Relaxed structures: amorphous Si50B30P20 oxide

A learned potential made each cell by melting and quenching, and DFT then relaxed it at 0 K.

A cell of the glass, with its volume free (B11O68P7Si17), relaxed in r2SCAN+rVV10:
103
Lattice="11.074 0 0 0 11.074 0 0 0 11.074" pbc="T T T"
O 7.606 0.153 0.014
O 7.455 3.008 0.16
B 7.605 6.5 0.223
O 1.396 10.374 0.227
B 6.805 4.096 0.622
O 10.031 0.313 0.69
O 1.07 3.519 0.691
O 7.438 5.299 0.82
O 5.486 3.975 0.929
O 3.761 10.234 0.893
O 4.011 7.611 1.045
O 7.997 7.583 0.955
O 6.167 9.075 1.048
Si 2.925 6.446 1.142
P 8.673 0.086 1.169
B 7.475 8.791 1.254
Si 4.637 9.022 1.536
O 1.492 6.928 1.639
P 2.362 10.745 1.592
O 2.356 1.129 1.712
O 10.662 5.476 1.658
O 8.345 9.759 1.778
Si 0.253 4.011 1.998
O 3.51 5.258 2.04
B 0.218 6.623 2.047
O 8.218 1.119 2.257
Si 4.779 4.329 2.325
O 10.187 2.979 2.524
O 2.004 9.772 2.631
O 10.703 7.474 2.934
Si 8.828 2.384 3.103
O 4.393 3.002 3.1
O 7.636 3.515 3.106
O 4.658 9.114 3.151
O 1.207 4.361 3.302
O 5.842 5.192 3.254
O 4.418 0.367 3.438
O 8.242 5.925 3.796
P 7.262 4.858 3.856
B 4.326 10.179 3.926
Si 4.132 1.799 4.116
B 10.682 7.316 4.271
O 8.99 1.906 4.627
O 2.829 6.135 4.638
Si 1.444 5.213 4.656
O 2.659 1.949 4.762
O 0.26 6.292 4.925
O 10.013 8.292 5.013
O 9.382 10.696 5.08
O 5.153 7.487 5.215
O 6.918 4.353 5.291
O 4.111 9.99 5.287
O 5.203 1.938 5.35
O 0.769 10.066 5.413
B 9.365 0.947 5.493
P 10.46 9.656 5.599
Si 3.96 6.481 5.7
O 1.812 4.217 5.875
Si 2.228 2.676 6.134
Si 4.696 8.759 6.118
O 4.658 5.234 6.413
O 10.183 3.766 6.542
O 0.932 1.941 6.742
Si 6.181 4.7 6.688
O 9.712 1.262 6.791
O 3.45 7.748 6.806
Si 5 2.108 6.948
O 10.037 9.514 7.123
O 3.445 2.519 7.203
P 10.607 2.526 7.188
O 5.78 9.258 7.174
O 5.971 3.305 7.473
O 7.052 5.808 7.475
O 5.399 0.76 7.714
O 1.271 8.448 7.783
B 2.484 7.808 8.097
O 2.277 6.322 8.316
Si 11.068 9.244 8.33
Si 5.909 10.428 8.298
O 9.591 6.263 8.511
O 10.704 2.535 8.711
Si 8.076 5.714 8.721
O 7.411 10.547 8.837
O 8.199 4.157 9.05
O 3.22 8.434 9.138
O 0.31 10.675 9.072
O 8.362 1.564 9.321
O 1.373 4.198 9.339
B 10.407 6.997 9.286
O 2.769 10.832 9.298
O 10.296 8.343 9.433
B 3.621 9.707 9.374
O 4.939 9.992 9.506
P 1.701 5.666 9.57
B 7.827 0.412 9.745
O 7.47 6.611 9.932
P 1.434 0.096 10.004
O 0.409 6.408 9.977
Si 8.587 2.984 10.069
O 1.353 1.59 10.159
Si 0.462 3.023 10.251
O 2.724 5.83 10.689
O 9.994 3.261 10.801

A cell of the glass, with its volume free (B11O68P7Si17), relaxed in r2SCAN+rVV10:
103
Lattice="11.1703 0 0 0 11.1703 0 0 0 11.1703" pbc="T T T"
O 7.142 3.337 0.149
O 2.259 6.011 0.128
O 5.498 6.771 0.232
Si 8.701 3.144 0.502
O 9.446 4.56 0.593
Si 5.69 2.991 0.741
B 8.454 7.756 0.874
O 4.647 0.146 1.141
O 5.066 4.476 1.195
O 9.497 7.095 1.397
O 1.112 8.098 1.4
O 7.993 8.907 1.417
P 5.739 5.834 1.52
Si 1.544 6.544 1.481
O 1.268 10.75 1.455
Si 9.88 5.567 1.773
O 7.17 5.805 1.817
O 8.981 2.424 1.919
O 0.316 5.58 1.88
O 5.887 2.014 2.01
B 5.364 0.73 2.147
O 8.43 0.169 2.279
Si 0.78 9.414 2.265
O 10.365 9.556 2.495
Si 8.788 9.796 2.516
O 4.918 6.525 2.603
B 9.081 1.302 2.679
O 2.571 6.45 2.723
O 3.337 1.766 3.086
O 9.272 5.166 3.228
O 5.711 11.162 3.228
B 3.745 6.275 3.321
O 1.483 9.383 3.702
O 9.868 1.25 3.791
O 3.795 9.879 3.828
O 8.26 9.322 4.001
O 1.091 2.143 4.091
O 6.712 4.432 4.122
P 2.639 2.383 4.217
O 2.694 3.962 4.183
B 4.774 10.79 4.163
Si 8.043 5.351 4.251
O 7.606 6.956 4.323
B 2.668 9.361 4.398
O 3.853 5.928 4.629
B 6.41 3.219 4.75
Si 10.873 1.911 4.856
O 7.491 2.374 4.991
B 3.132 4.865 5.124
P 7.912 8.274 5.056
O 5.177 2.931 5.216
O 4.882 0.164 5.382
O 10.267 3.311 5.424
O 3.032 1.942 5.629
O 2.676 8.726 5.592
O 8.65 5.118 5.758
O 6.751 8.804 5.848
O 9.145 8.046 5.961
O 11.097 0.921 6.109
Si 4.667 1.557 6.216
O 2.814 4.77 6.44
Si 7.617 1.91 6.559
P 9.554 4.124 6.571
O 8.569 0.616 6.762
O 6.15 1.724 7.128
Si 2.515 8.385 7.149
Si 10.099 0.336 7.229
O 8.513 3.147 7.241
O 6.269 6.959 7.31
O 10.311 9.932 7.368
O 10.457 4.766 7.508
O 3.528 7.161 7.501
O 1.038 7.802 7.468
Si 9.4 8.622 7.525
O 3.927 0.944 7.591
Si 6.431 8.591 7.623
O 5.372 9.784 7.615
Si 3.442 5.557 7.709
O 4.985 5.032 7.861
O 2.849 9.695 8.01
B 5.965 5.922 8.111
O 7.947 8.957 8.094
Si 4.145 10.657 8.219
O 10.104 7.523 8.447
B 0.286 7.301 8.497
O 10.446 1.085 8.646
O 2.658 5.268 9.087
O 6.618 5.828 9.374
O 5.959 8.233 9.452
O 0.787 6.681 9.601
O 4.431 10.911 9.795
B 1.899 5.989 9.971
P 9.931 0.925 10.113
P 6.521 7.104 10.244
O 1.124 10.071 10.168
O 9.3 2.313 10.404
O 9.112 10.921 10.376
O 4.711 2.296 10.831
O 7.902 7.308 10.84
Si 4.089 0.786 10.945
O 0.06 1.048 11.031
O 2.459 0.966 11.001
P 1.257 11.163 11.119

A cell of the glass, with its volume free (B11O68P7Si17), relaxed in r2SCAN+rVV10:
103
Lattice="11.241 0 0 0 11.241 0 0 0 11.241" pbc="T T T"
B 5.388 5.251 0.023
Si 0.785 10.903 0.038
O 4.486 8.808 0.109
O 0.69 4.057 0.209
O 3.425 2.087 0.537
O 1.613 6.416 0.585
O 6.942 8.683 0.592
O 10.666 10.98 0.862
O 9.72 1.929 0.993
O 1.976 10.314 0.965
O 5.186 4.467 1.094
P 5.567 9.15 1.247
O 5.558 10.554 1.625
B 10.168 0.742 1.71
B 3.706 1.859 1.845
P 1.67 6.833 2.123
B 4.93 4.021 2.346
O 5.316 8.067 2.329
O 3.181 6.978 2.393
O 0.819 7.975 2.442
Si 2.568 10.555 2.436
O 3.286 0.756 2.533
O 9.174 0.199 2.6
O 0.103 1.383 2.597
O 4.353 2.817 2.601
O 1.221 5.513 2.907
B 3.989 8.071 2.973
O 3.393 9.333 2.969
O 5.299 4.802 3.428
O 1.35 10.694 3.598
P 0.578 0.745 3.879
Si 9.046 0.527 4.141
O 10.365 6.513 4.3
O 8.543 2.037 4.354
Si 0.511 5.674 4.376
O 4.23 7.741 4.425
O 1.508 1.696 4.644
O 10.606 0.418 4.786
O 8.988 8.326 4.778
Si 5.921 4.946 4.887
B 10.213 7.732 4.888
O 7.359 4.258 4.99
O 8.138 10.791 5.036
O 0.162 4.284 5.102
O 6.29 6.539 5.177
O 6.368 8.951 5.227
O 1.542 6.505 5.335
P 5.398 7.768 5.364
Si 8.095 2.961 5.58
Si 7.969 9.29 5.556
O 11.229 8.299 5.651
O 2.919 3.544 5.814
B 1.196 7.688 5.932
Si 2.016 2.242 6.104
O 4.978 4.608 6.145
O 7.075 2.143 6.527
O 9.373 3.354 6.48
Si 10.904 3.809 6.589
B 3.758 4.251 6.629
O 2.968 1.181 6.837
O 4.773 7.761 6.773
O 2.055 8.215 6.852
O 0.695 2.616 6.967
O 8.148 9.076 7.143
Si 3.477 8.453 7.555
O 3.776 10.034 7.571
O 10.992 4.976 7.709
B 7.055 2.212 7.882
O 3.408 4.657 7.887
Si 2.851 0.056 7.999
O 1.29 10.877 7.951
O 9.91 7.295 8.089
O 10.431 9.887 8.082
Si 9.293 8.78 8.26
O 7.038 0.996 8.52
O 7.051 3.408 8.523
B 0.353 10.237 8.701
Si 10.169 5.866 8.788
B 2.716 4.291 9.01
O 3.482 7.842 9.047
O 8.767 5.229 9.218
O 3.357 0.583 9.432
O 2.669 3.024 9.441
O 6.071 7.913 9.504
O 9.962 2.059 9.612
O 2.095 5.327 9.688
O 8.576 8.842 9.713
Si 7.622 4.246 9.78
P 6.728 0.722 10.044
O 0.574 9.913 10.008
O 6.436 10.444 9.963
O 11.083 6.095 10.131
Si 4.604 7.65 10.19
Si 7.075 8.965 10.225
Si 2.684 1.724 10.408
O 6.467 5.119 10.44
O 5.733 1.618 10.599
O 1.224 1.131 10.744
O 8.128 0.768 10.77
P 9.152 2.03 10.829
P 1.019 5.328 10.836
O 4.479 6.22 10.916
O 8.214 3.284 10.952

A cell of the glass, with its volume free (B9O65P7Si17), relaxed in r2SCAN+rVV10:
98
Lattice="11.2978 0 0 0 11.2978 0 0 0 11.2978" pbc="T T T"
P 9.612 4.826 0.052
O 2.594 10.384 0.21
Si 9.55 8.795 0.286
O 8.388 4.02 0.512
O 4.941 9.775 0.561
O 11.147 1.673 0.7
B 9.81 1.55 0.779
O 3.252 8.054 1.018
O 7.075 11.096 1.052
O 2.138 1.562 1.226
O 8.876 7.626 1.216
B 0.954 2.233 1.26
O 10.38 5.203 1.34
O 0.708 8.483 1.387
O 10.118 9.828 1.381
O 5.382 4.802 1.519
O 1.608 5.985 1.527
Si 2.176 11.26 1.524
B 8.281 3.216 1.681
Si 6.057 10.033 1.715
O 9.105 2.174 1.829
Si 1.919 7.561 1.834
O 0.955 3.456 1.879
Si 0.532 4.968 2.128
O 6.624 8.588 2.119
B 0.05 9.601 2.125
O 0.79 10.836 2.111
Si 7.855 7.614 2.44
O 7.387 6.053 2.535
O 7.373 3.596 2.618
P 6.391 4.864 2.555
O 3.32 10.975 2.619
O 5.586 10.761 3.079
B 4.426 0.144 3.223
O 2.119 7.664 3.45
O 11.268 9.215 3.559
O 0.253 5.23 3.707
O 4.446 1.383 3.834
O 8.461 8.009 3.887
O 5.874 4.916 4.023
B 3.456 2.195 4.204
O 2.127 1.71 4.378
Si 1.25 8.69 4.379
O 3.66 3.499 4.498
O 0.087 3.041 5.098
O 2.255 9.688 5.101
Si 4.948 4.24 5.158
Si -0.001 4.732 5.213
Si 8.09 8.159 5.445
P 1.19 2.061 5.539
O 0.486 7.846 5.654
O 6.959 9.26 5.691
O 9.887 5.237 5.753
O 4.437 10.307 5.879
O 0.511 0.802 6.04
O 5.823 3.196 6.036
O 7.71 6.689 6.031
O 4.412 5.403 6.128
O 1.124 5.041 6.338
O 9.468 8.584 6.274
B 3.128 9.77 6.251
Si 5.799 9.92 6.647
O 2.035 2.668 6.669
P 10.931 8.509 6.738
Si 8.693 5.647 6.799
O 0.024 9.987 6.89
O 3.202 8.56 7.037
O 7.972 4.262 7.148
O 2.419 10.845 7.172
O 6.553 11.227 7.314
Si 6.573 3.53 7.449
P 0.972 11.177 7.382
Si 1.713 4.072 7.508
Si 4.364 5.413 7.77
B 4.252 8.17 7.82
O 5.456 8.865 7.817
O 9.215 6.366 8.127
O 11.123 7.834 8.055
O 6.971 2.167 8.224
O 3.018 4.604 8.207
O 5.623 4.527 8.297
O 4.32 6.879 8.318
P 6.17 0.838 8.536
O 0.501 0.508 8.594
O 0.616 3.606 8.605
O 4.75 1.039 8.769
Si 10.278 6.887 9.281
O 0.202 5.778 9.417
B 0.043 4.44 9.497
O 6.983 0.253 9.722
O 3.647 8.794 9.902
O 10.374 8.082 10.376
O 10.537 3.881 10.505
O 9.181 5.948 10.483
O 8.437 9.631 10.719
Si 7.918 11.129 10.969
O 9.104 0.918 11.108
P 3.6 9.21 11.288
